Relaxed structures from a DFT study of interstitial H near the interface of amorphous HfO2 on amorphous InGaZnO4

They can include metastable forms and reference structures, such as a clean host or a free molecule. Learned potentials proposed many of the starting structures, and made any amorphous part.

A periodic cell (Ga20HHf40In20O160Zn20, net moment 1 μB), relaxed in r2SCAN:
261
Lattice="11 0 0 0 11 0 0 0 26.3517" pbc="T T T"
O 7.869 1.033 0.055
O 6.054 8.388 0.103
In 1.723 9.306 0.233
O 4.389 5.699 0.431
O 5.176 0.081 0.462
Ga 0.882 4.337 0.712
O 3.439 8.258 0.664
In 9.523 2.167 0.879
O 10.386 5.597 0.893
Zn 5.232 2.02 0.989
O 0.207 7.963 1.118
O 7.626 9.774 1.532
Zn 6.98 7.5 1.596
O 7.184 5.427 1.689
In 4.838 9.563 1.816
O 0.743 10.295 1.846
In 1.882 1.042 1.903
In 9.696 9.563 1.855
O 0.763 2.848 1.986
O 1.849 5.368 1.983
Zn 7.264 0.597 2.059
O 3.659 2.154 2.193
Ga 8.997 5.515 2.236
In 3.643 6.597 2.197
O 6.621 2.427 2.347
O 8.787 7.459 2.308
Ga 0.653 6.769 2.47
O 9.252 0.866 2.642
O 9.225 3.666 2.641
O 5.359 7.749 2.785
O 3.199 10.445 2.83
Zn 2.949 3.772 2.9
Zn 6.183 4.214 2.892
O 1.984 7.829 3.128
O 5.844 10.863 3.393
O 4.503 4.888 3.466
O 10.461 5.935 3.644
Ga 1.612 9.618 3.576
Zn 4.228 0.938 3.71
Zn 8.137 2.456 3.837
In 0.101 3.848 3.787
O 10.328 9.304 3.925
O 1.22 0.63 4.091
O 7.661 6.002 4.529
In 9.122 7.613 4.517
In 10.186 0.39 4.59
O 1.991 4.005 4.588
In 5.785 7.199 4.76
Ga 6.832 10.392 4.843
O 6.768 3.281 5.023
O 3.671 6.834 4.958
O 7.29 8.665 4.99
O 8.163 0.693 5.226
O 10.193 2.648 5.197
O 3.734 1.741 5.385
O 2.058 9.447 5.438
In 3.642 4.82 5.553
Ga 7.26 4.822 5.883
In 2.012 0.644 6.087
Zn 5.421 2.176 6.058
Ga 2.993 8.025 6.133
O 5.964 0.102 6.326
O 5.636 5.613 6.324
O 9.913 7.537 6.474
O 10.954 10.763 6.496
O 4.751 8.486 6.722
Zn 0.383 8.821 6.769
Ga 10.623 3.077 6.941
Ga 7.722 0.992 7.083
O 0.063 4.788 7.435
O 8.333 4.913 7.385
O 1.811 7.455 7.406
Ga 4.866 10.16 7.476
O 0.988 1.947 7.608
O 3.268 4.512 7.576
Ga 9.753 6.122 7.59
O 6.449 2.266 7.699
Zn 5.555 6.975 7.732
O 3.131 10.751 7.707
O 9.179 2.188 7.762
Zn 1.731 5.632 8.093
O 8.445 10.611 8.067
In 10.385 0.413 8.44
O 7.19 7.284 8.697
O 0.579 9.559 8.838
In 7.789 3.486 8.909
O 5.734 10.436 9.048
Zn 1.995 2.308 9.174
Ga 4.19 4.555 9.252
O 4.492 6.464 9.255
O 10.239 6.7 9.334
In 7.544 9.21 9.265
Ga 2.358 10.03 9.253
Zn 5.48 1.42 9.445
O 3.909 2.703 9.563
O 6.087 4.502 9.977
O 3.618 8.931 9.994
O 2.378 5.419 10.102
Ga 10.882 8.358 10.077
O 2.122 0.497 10.288
O 7.161 1.985 10.274
O 10.081 0.949 10.408
Ga 3.133 7.164 10.529
O 8.976 3.999 10.606
In 6.307 6.613 10.568
O 9.258 9.065 10.605
Ga 9.601 5.723 10.785
O 1.3 2.792 10.95
O 1.374 7.914 11.08
O 6.463 8.79 11.091
Ga 4.9 9.866 11.094
O 5.027 0.694 11.3
In 8.3 0.683 11.363
Zn 0.626 0.598 11.571
In 3.361 1.863 11.583
Ga 1.682 4.446 11.63
O 8.165 6.476 11.628
Zn 6.781 3.404 11.668
O 10.976 5.243 11.907
O 4.506 6.776 11.871
O 3.45 3.939 12.166
In 9.895 3.253 12.439
In 8.576 8.475 12.553
O 0.242 9.933 12.562
O 4.217 9.438 12.777
O 7.915 2.208 12.889
Ga 4.416 5.264 12.89
Ga 1.044 8.316 12.969
O 8.01 10.531 13.017
O 6.173 4.628 13.067
O 10.735 1.538 13.189
O 2.59 1.007 13.311
O 2.006 6.665 13.442
O 10.375 7.486 13.385
Zn 5.512 8.286 13.477
O 1.102 3.899 13.59
Zn 7.756 5.842 13.755
O 7.214 7.671 13.859
O 9.358 4.615 13.993
Zn 10.265 10.706 13.969
Hf 0.204 5.726 14.145
Zn 3.257 10.325 14.147
H 7.395 3.415 14.266
Hf 1.386 2.107 14.47
Hf 7.384 0.944 14.632
O 4.271 5.491 14.729
O 1.844 8.837 14.727
O 5.572 2.209 15.036
Hf 2.991 7.113 15.264
O 4.701 8.206 15.306
Hf 5.721 4.208 15.359
O 8.945 10.859 15.382
O 0.646 0.297 15.513
O 6.081 10.807 15.722
O 8.388 2.317 15.778
O 2.822 2.587 15.85
O 7.329 5.295 15.77
O 1.636 5.645 15.825
O 0.03 2.772 15.923
O 10.187 6 15.933
O 3.329 10.72 16.05
Hf 9.187 4.25 16.212
Hf 4.493 1.257 16.524
Hf 9.974 1.125 16.586
Hf 1.308 9.72 16.71
Hf 5.836 9.015 16.765
O 7.521 8.044 16.914
O 2.405 7.837 17.128
O 10.81 8.242 17.128
O 5.383 4.191 17.287
Hf 1.756 3.331 17.489
Hf 0.605 6.398 17.455
O 10.884 4.317 17.652
O 10.48 10.577 17.827
O 5.09 7.369 17.881
O 5.839 1.431 18.028
O 8.316 4.561 17.981
Hf 6.762 6.073 18.083
Hf 9.041 8.731 18.131
O 9.329 1.95 18.32
O 3.46 2.257 18.263
O 2.252 10.244 18.345
O 5.103 9.883 18.519
O 2.117 5.124 18.553
O 7.962 10.381 18.56
O 1.016 1.96 18.666
Hf 3.55 8.467 18.998
Hf 5.222 3.191 19.132
O 8.125 7.14 19.166
Hf 9.835 3.751 19.313
O 10.593 6.098 19.32
O 5.845 5.246 19.644
Hf 6.305 0.225 19.739
Hf 9.666 0.394 19.652
Hf 2.555 0.815 19.681
O 1.663 7.744 19.672
O 9.974 8.895 19.975
O 6.841 2.465 20.152
O 4.553 1.241 20.367
Hf 1.389 5.74 20.377
O 0.514 0.138 20.611
O 8.649 4.751 20.555
O 4.269 7.559 20.639
O 2.994 9.891 20.606
O 0.437 4.005 20.724
O 9.687 2.178 20.779
O 4.165 3.805 20.776
O 8.101 0.147 20.924
Hf 9.257 6.675 20.9
Hf 0.798 9.091 21.03
O 2.269 1.97 21.38
O 5.979 9.897 21.438
Hf 4.681 5.689 21.564
Hf 7.529 3.504 21.721
O 0.166 6.999 21.746
O 7.893 7.808 21.841
Hf 0.383 2.214 21.876
O 2.556 5.911 21.984
Hf 4.182 9.199 22.246
Hf 4.122 2.309 22.31
O 6.52 5.181 22.259
Hf 7.895 9.755 22.39
O 2.078 8.663 22.598
O 10.065 9.531 22.567
O 4.022 0.198 22.832
O 6.154 2.391 22.866
O 8.966 5.647 22.868
O 5.09 7.363 23.08
O 4.157 4.265 23.199
O 8.694 2.893 23.265
Hf 1.532 6.938 23.449
O 0.61 0.794 23.451
O 0.397 3.379 23.518
Hf 7.25 6.702 23.547
O 8.508 0.099 24.009
O 7.258 8.736 24.113
O 3.257 2.099 24.286
Hf 9.686 4.408 24.346
Hf 10.393 10.401 24.367
O 3.959 9.243 24.503
O 6.114 0.283 24.56
Hf 7.296 1.978 24.579
O 0.097 6.004 24.605
O 2.957 6.316 24.698
Hf 4.116 0.22 24.859
O 5.894 5.812 24.872
O 0.608 8.613 24.881
Hf 1.197 2.049 25.002
Hf 4.007 4.332 25.165
O 8.483 6.322 25.27
Hf 4.585 7.399 25.308
O 8.245 3.579 25.631
O 5.572 3.043 25.713
Hf 7.267 10.006 25.784
O 10.78 0.802 25.915
O 10.749 3.341 25.923
Hf 10.151 7.259 25.866
O 9.296 9.238 25.904
O 2.266 3.673 26.005
O 2.373 0.372 26.107
Zn 6.869 4.83 26.237

A periodic cell (Ga20HHf40In20O160Zn20, net moment 1 μB), relaxed in r2SCAN:
261
Lattice="11 0 0 0 11 0 0 0 26.3517" pbc="T T T"
O 7.861 1.032 0.043
O 6.054 8.388 0.094
In 1.721 9.31 0.225
O 4.378 5.702 0.425
O 5.166 0.086 0.454
Ga 0.885 4.337 0.711
O 3.44 8.266 0.66
In 9.516 2.178 0.875
O 10.383 5.598 0.89
Zn 5.236 2.024 0.987
O 0.22 7.964 1.111
O 7.625 9.781 1.525
Zn 6.995 7.536 1.606
O 7.194 5.455 1.687
In 4.839 9.579 1.82
O 0.756 10.302 1.841
In 1.893 1.054 1.908
In 9.705 9.582 1.857
O 0.761 2.852 1.978
O 1.851 5.371 1.984
Zn 7.271 0.606 2.064
O 3.669 2.174 2.195
In 3.647 6.607 2.193
O 6.63 2.445 2.335
Ga 9.004 5.535 2.254
O 8.807 7.485 2.304
Ga 0.667 6.783 2.472
O 9.26 0.87 2.628
O 9.233 3.681 2.64
O 5.361 7.767 2.779
O 3.212 10.464 2.836
Zn 2.975 3.789 2.927
Zn 6.183 4.233 2.872
O 2.002 7.839 3.134
O 5.861 10.882 3.403
O 4.52 4.93 3.472
O 10.472 5.955 3.645
Ga 1.625 9.63 3.581
Zn 4.247 0.961 3.715
Zn 8.147 2.479 3.832
In 0.123 3.869 3.78
O 10.356 9.33 3.928
O 1.241 0.655 4.079
O 7.675 6.027 4.497
In 9.141 7.644 4.522
In 10.213 0.422 4.589
O 2.011 4.027 4.606
In 5.795 7.213 4.747
Ga 6.852 10.417 4.856
O 6.794 3.295 5.034
O 3.685 6.86 5.01
O 7.301 8.684 4.994
O 8.194 0.716 5.225
O 10.222 2.682 5.202
O 3.768 1.77 5.393
O 2.087 9.481 5.446
In 3.66 4.839 5.588
Ga 7.29 4.852 5.858
In 2.041 0.681 6.077
Zn 5.457 2.204 6.079
Ga 3.028 8.075 6.173
O 5.667 5.635 6.335
O 6.019 0.14 6.355
O 9.947 7.596 6.474
O 10.995 10.819 6.506
O 4.78 8.545 6.753
Zn 0.408 8.882 6.774
Ga 10.659 3.154 6.933
Ga 7.79 1.039 7.083
O 8.371 4.965 7.349
O 0.104 4.863 7.441
O 1.847 7.551 7.472
Ga 4.908 10.217 7.506
O 1.027 2.014 7.611
O 3.27 4.559 7.637
Ga 9.774 6.185 7.597
O 6.495 2.287 7.735
Zn 5.64 7.035 7.709
O 3.177 10.832 7.729
O 9.231 2.243 7.764
Zn 1.753 5.721 8.121
O 8.525 10.705 8.127
In 10.469 0.518 8.46
O 7.282 7.339 8.674
In 7.806 3.555 8.88
O 0.62 9.665 8.885
Zn 2.143 2.444 9.071
O 5.781 10.486 9.088
Ga 4.245 4.636 9.281
O 4.592 6.55 9.265
O 10.3 6.785 9.336
In 7.606 9.267 9.26
Ga 2.411 10.114 9.266
Zn 5.584 1.472 9.475
O 4.003 2.758 9.576
O 6.137 4.543 10.021
O 3.67 9.027 10.044
Ga 10.925 8.426 10.082
O 2.499 5.539 10.153
O 2.132 0.58 10.316
O 9.215 4.045 10.338
O 7.28 2.054 10.353
O 10.224 1.088 10.499
In 6.388 6.666 10.54
Ga 3.231 7.263 10.55
O 9.299 9.152 10.635
O 1.455 3.033 10.849
Ga 9.68 5.762 10.77
O 1.421 7.98 11.099
O 6.541 8.822 11.104
Ga 5.001 9.94 11.116
O 5.102 0.779 11.342
In 8.381 0.65 11.384
In 3.392 1.907 11.574
In 10.504 3.003 11.641
O 8.215 6.445 11.605
Zn 0.778 0.318 11.692
Zn 6.705 3.376 11.689
Ga 1.879 4.658 11.741
O 0.037 5.195 11.871
O 4.609 6.813 11.92
O 3.598 3.961 12.165
In 8.587 8.448 12.547
O 0.115 9.801 12.63
O 4.333 9.502 12.798
Ga 4.564 5.277 12.905
O 7.825 2.202 13.034
Ga 1.001 8.189 12.976
O 10.704 1.524 13.119
O 8.037 10.544 13.068
O 2.479 0.926 13.199
O 6.245 4.523 13.175
O 1.996 6.509 13.358
O 10.352 7.344 13.369
H 8.403 2.882 13.457
O 1.209 3.829 13.531
Zn 5.526 8.228 13.483
Zn 7.831 5.766 13.751
O 7.24 7.597 13.841
O 9.335 4.448 13.982
Zn 10.168 10.71 13.987
Hf 0.112 5.553 14.103
Zn 3.233 10.275 14.113
Hf 1.335 2.058 14.438
Hf 7.323 0.831 14.718
O 4.251 5.437 14.733
O 1.838 8.74 14.656
O 5.574 2.165 15.088
Hf 2.939 7.022 15.229
O 4.663 8.113 15.29
Hf 5.654 4.153 15.409
O 0.581 0.227 15.473
O 8.881 10.77 15.474
O 8.345 2.261 15.747
O 7.307 5.151 15.717
O 2.798 2.51 15.818
O 1.586 5.559 15.796
O 5.989 10.726 15.752
O 0.011 2.721 15.896
O 10.14 5.931 15.911
O 3.243 10.666 16.007
Hf 9.15 4.178 16.187
Hf 4.439 1.18 16.535
Hf 9.947 1.079 16.596
Hf 1.281 9.665 16.689
Hf 5.786 8.909 16.77
O 7.483 7.961 16.922
O 2.357 7.779 17.087
O 10.767 8.193 17.102
O 5.332 4.2 17.328
Hf 0.553 6.339 17.418
Hf 1.725 3.287 17.459
O 10.848 4.258 17.639
O 10.466 10.536 17.826
O 5.047 7.314 17.901
O 5.806 1.398 18.016
O 8.278 4.53 17.976
Hf 6.746 6.02 18.129
Hf 9.012 8.691 18.124
O 3.427 2.213 18.243
O 9.295 1.911 18.312
O 2.221 10.199 18.321
O 2.08 5.08 18.526
O 5.06 9.848 18.493
O 7.933 10.338 18.549
O 0.986 1.907 18.626
Hf 3.514 8.427 19
Hf 5.183 3.146 19.143
O 8.101 7.112 19.183
Hf 9.803 3.718 19.308
O 10.567 6.065 19.302
Hf 6.281 0.188 19.726
Hf 9.648 0.352 19.65
Hf 2.521 0.774 19.673
O 5.834 5.211 19.685
O 1.64 7.715 19.665
O 9.953 8.876 19.961
O 6.813 2.434 20.141
O 4.524 1.216 20.348
Hf 1.368 5.709 20.355
O 0.5 0.107 20.598
O 8.63 4.723 20.559
O 4.243 7.534 20.64
O 2.972 9.865 20.591
O 0.412 3.976 20.705
O 9.673 2.14 20.768
O 4.131 3.78 20.774
O 8.076 0.122 20.908
Hf 9.243 6.648 20.908
Hf 0.775 9.062 21.027
O 2.244 1.945 21.358
O 5.957 9.873 21.421
Hf 4.659 5.667 21.578
Hf 7.49 3.483 21.716
O 0.151 6.978 21.731
O 7.881 7.794 21.835
Hf 0.362 2.192 21.87
O 2.529 5.882 21.971
Hf 4.164 9.18 22.243
Hf 4.094 2.286 22.306
O 6.505 5.163 22.271
Hf 7.881 9.74 22.388
O 2.064 8.64 22.588
O 10.053 9.517 22.553
O 4.008 0.179 22.82
O 6.123 2.368 22.853
O 8.959 5.648 22.866
O 5.078 7.352 23.074
O 4.141 4.252 23.199
O 8.658 2.893 23.26
O 0.6 0.781 23.442
Hf 1.521 6.917 23.444
O 0.373 3.365 23.504
Hf 7.238 6.696 23.544
O 8.499 0.08 23.999
O 7.245 8.725 24.106
O 3.233 2.077 24.265
Hf 9.677 4.397 24.34
Hf 10.382 10.39 24.362
O 6.104 0.271 24.549
O 3.944 9.235 24.495
Hf 7.263 1.981 24.586
O 0.083 5.995 24.6
O 2.952 6.314 24.687
Hf 4.106 0.212 24.854
O 5.883 5.805 24.87
O 0.6 8.604 24.875
Hf 1.187 2.04 24.997
Hf 4.012 4.331 25.169
O 8.471 6.315 25.27
Hf 4.577 7.399 25.313
O 8.24 3.575 25.634
O 5.56 3.016 25.685
Hf 7.266 10.005 25.778
O 10.767 0.795 25.901
O 10.749 3.341 25.916
Hf 10.148 7.253 25.872
O 9.29 9.229 25.899
O 2.265 3.669 25.993
O 2.366 0.376 26.1
Zn 6.922 4.888 26.227

A periodic cell (Ga20HHf40In20O160Zn20, charge -1), relaxed in r2SCAN:
261
Lattice="11 0 0 0 11 0 0 0 26.3517" pbc="T T T"
O 7.856 1.035 0.065
O 6.048 8.392 0.109
In 1.731 9.311 0.223
O 4.394 5.703 0.433
O 5.181 0.08 0.459
Ga 0.883 4.346 0.719
O 3.437 8.256 0.668
In 9.505 2.18 0.873
O 10.388 5.604 0.898
Zn 5.239 2.018 0.99
O 0.215 7.967 1.118
O 7.624 9.769 1.538
Zn 6.985 7.504 1.595
O 7.182 5.427 1.7
In 4.841 9.558 1.809
In 9.699 9.574 1.846
O 0.75 10.294 1.84
In 1.881 1.042 1.898
O 0.786 2.861 1.998
O 1.853 5.377 1.983
Zn 7.268 0.593 2.062
O 3.664 2.145 2.185
Ga 8.998 5.513 2.234
In 3.649 6.593 2.204
O 6.631 2.422 2.346
O 8.793 7.457 2.3
Ga 0.654 6.772 2.468
O 9.263 0.859 2.63
O 9.23 3.664 2.641
O 5.365 7.746 2.786
O 3.205 10.441 2.824
Zn 2.939 3.763 2.883
Zn 6.191 4.203 2.901
O 1.986 7.827 3.132
O 5.843 10.858 3.382
O 4.502 4.864 3.452
O 10.464 5.933 3.643
Ga 1.619 9.616 3.568
Zn 4.23 0.934 3.704
Zn 8.15 2.445 3.842
In 0.101 3.848 3.794
O 10.333 9.297 3.913
O 1.23 0.617 4.086
O 7.672 5.989 4.527
In 9.128 7.608 4.507
In 10.194 0.379 4.581
O 1.992 3.993 4.577
In 5.795 7.187 4.756
Ga 6.837 10.38 4.824
O 3.68 6.809 4.929
O 6.769 3.269 5.014
O 7.298 8.656 4.976
O 8.165 0.679 5.207
O 10.187 2.62 5.178
O 3.738 1.738 5.376
O 2.07 9.43 5.43
In 3.651 4.793 5.538
Ga 7.267 4.805 5.878
In 2.025 0.624 6.083
Zn 5.425 2.158 6.06
Ga 3 7.995 6.107
O 5.963 0.086 6.301
O 5.64 5.592 6.303
O 9.922 7.514 6.458
O 10.961 10.739 6.476
O 4.76 8.462 6.69
Zn 0.4 8.792 6.748
Ga 10.626 3.028 6.928
Ga 7.73 0.962 7.071
O 0.089 4.746 7.351
O 8.353 4.869 7.367
O 1.82 7.397 7.364
Ga 9.78 6.072 7.543
Ga 4.883 10.133 7.459
O 0.998 1.912 7.593
O 3.28 4.458 7.552
O 6.462 2.233 7.691
Zn 5.553 6.951 7.715
O 3.153 10.732 7.692
O 9.184 2.148 7.753
O 8.455 10.562 8.019
Zn 1.74 5.58 8.078
In 10.392 0.356 8.427
O 7.194 7.239 8.659
O 0.621 9.507 8.787
In 7.789 3.452 8.91
O 5.768 10.41 9.016
Zn 2.007 2.262 9.165
Ga 4.197 4.511 9.233
O 4.482 6.423 9.214
In 7.569 9.161 9.233
Ga 2.383 10.001 9.237
O 10.321 6.596 9.279
Zn 5.482 1.379 9.442
O 3.919 2.66 9.549
O 6.091 4.469 9.939
Ga 10.934 8.275 10.005
O 3.642 8.896 9.963
O 2.38 5.367 10.073
O 2.127 0.456 10.275
O 7.15 1.966 10.29
O 10.083 0.887 10.377
In 6.308 6.569 10.542
Ga 3.138 7.124 10.498
O 9.308 8.941 10.496
O 9.021 3.929 10.575
Ga 9.641 5.655 10.736
O 1.327 2.743 10.937
O 6.471 8.739 11.041
O 1.401 7.879 11.052
Ga 4.912 9.81 11.091
O 5.02 0.641 11.28
In 8.291 0.63 11.346
O 8.19 6.4 11.549
Zn 0.62 0.552 11.554
In 3.362 1.825 11.584
Ga 1.694 4.396 11.622
Zn 6.782 3.353 11.697
O 4.5 6.746 11.815
O 10.992 5.192 11.893
O 3.466 3.913 12.145
In 9.883 3.232 12.454
In 8.625 8.357 12.469
O 0.287 9.93 12.593
O 4.24 9.396 12.778
O 7.944 2.107 12.884
Ga 4.418 5.256 12.861
O 8.23 10.357 12.892
O 6.169 4.626 13.014
Ga 1.052 8.306 12.962
O 10.753 1.526 13.155
O 2.629 0.996 13.334
O 10.405 7.433 13.339
O 2.022 6.659 13.438
Zn 5.559 8.282 13.498
O 1.123 3.869 13.594
Zn 7.74 5.765 13.727
O 7.232 7.59 13.783
Zn 10.054 10.72 13.84
O 9.356 4.607 13.996
Hf 0.237 5.695 14.138
Zn 3.272 10.303 14.14
Hf 1.36 2.051 14.479
H 7.196 3.379 14.598
O 4.296 5.536 14.686
O 1.851 8.818 14.731
Hf 7.292 1.392 14.788
O 5.355 2.261 15.135
O 8.868 0.105 15.315
Hf 3.009 7.127 15.263
O 4.723 8.237 15.315
Hf 5.731 4.25 15.381
O 0.623 0.289 15.535
O 7.308 5.423 15.844
O 1.665 5.645 15.829
O 6.061 10.932 15.778
O 2.753 2.524 15.901
O 0.029 2.782 15.926
O 10.221 6.037 15.911
O 8.388 2.409 16.09
O 3.305 10.664 16.057
Hf 9.118 4.347 16.23
Hf 9.977 1.145 16.616
Hf 4.42 1.226 16.599
Hf 5.834 9.124 16.748
Hf 1.308 9.733 16.696
O 7.522 8.159 16.901
O 2.412 7.844 17.137
O 10.808 8.261 17.141
O 5.408 4.29 17.332
Hf 0.61 6.418 17.443
Hf 1.713 3.337 17.487
O 10.855 4.343 17.653
O 5.098 7.454 17.905
O 10.433 10.581 17.858
O 8.309 4.621 18.031
O 5.833 1.503 18.063
Hf 6.724 6.125 18.074
Hf 9.036 8.776 18.137
O 3.443 2.3 18.305
O 9.346 1.956 18.405
O 2.229 10.279 18.353
O 5.063 9.977 18.508
O 2.103 5.142 18.553
O 7.943 10.415 18.619
O 1.002 1.969 18.681
Hf 3.548 8.511 18.992
Hf 5.215 3.249 19.137
O 8.119 7.181 19.154
Hf 9.816 3.779 19.321
O 10.599 6.132 19.321
Hf 9.644 0.423 19.696
Hf 2.537 0.843 19.703
O 5.822 5.314 19.671
O 1.67 7.773 19.685
Hf 6.295 0.286 19.754
O 9.966 8.89 20.007
O 6.827 2.515 20.176
O 4.539 1.269 20.398
Hf 1.387 5.761 20.368
O 0.501 0.165 20.637
O 8.65 4.793 20.579
O 4.264 7.608 20.648
O 2.978 9.922 20.619
O 0.434 4.028 20.728
O 9.655 2.225 20.842
O 4.154 3.839 20.786
Hf 9.256 6.724 20.88
O 8.078 0.199 20.973
Hf 0.799 9.111 21.033
O 2.261 2 21.401
O 5.969 9.917 21.449
Hf 4.688 5.722 21.557
Hf 7.552 3.525 21.739
O 0.162 7.02 21.756
Hf 0.372 2.253 21.891
O 7.882 7.825 21.851
O 2.558 5.936 21.98
Hf 4.176 9.216 22.243
Hf 4.122 2.336 22.31
O 6.52 5.195 22.271
Hf 7.877 9.775 22.403
O 2.071 8.682 22.61
O 10.048 9.552 22.582
O 4.009 0.216 22.84
O 6.157 2.414 22.882
O 8.965 5.661 22.893
O 5.086 7.38 23.087
O 4.155 4.287 23.205
O 8.69 2.913 23.309
Hf 1.53 6.95 23.441
O 0.6 0.817 23.465
O 0.396 3.407 23.537
Hf 7.254 6.71 23.551
O 8.5 0.112 24.03
O 7.255 8.745 24.127
O 3.258 2.122 24.297
Hf 9.678 4.431 24.373
Hf 10.386 10.419 24.372
O 3.953 9.256 24.514
O 6.109 0.293 24.556
Hf 7.286 1.993 24.591
O 0.1 6.022 24.617
O 2.952 6.327 24.703
Hf 4.112 0.235 24.856
O 5.896 5.823 24.876
O 0.6 8.633 24.885
Hf 1.194 2.064 25.01
Hf 4.003 4.339 25.165
O 8.483 6.328 25.29
Hf 4.582 7.406 25.303
O 5.572 3.052 25.72
O 8.246 3.584 25.673
Hf 7.258 10.017 25.788
O 10.776 0.818 25.93
O 10.751 3.351 25.937
Hf 10.15 7.275 25.872
O 9.294 9.252 25.915
O 2.266 3.685 26.013
O 2.37 0.382 26.107
Zn 6.856 4.838 26.248
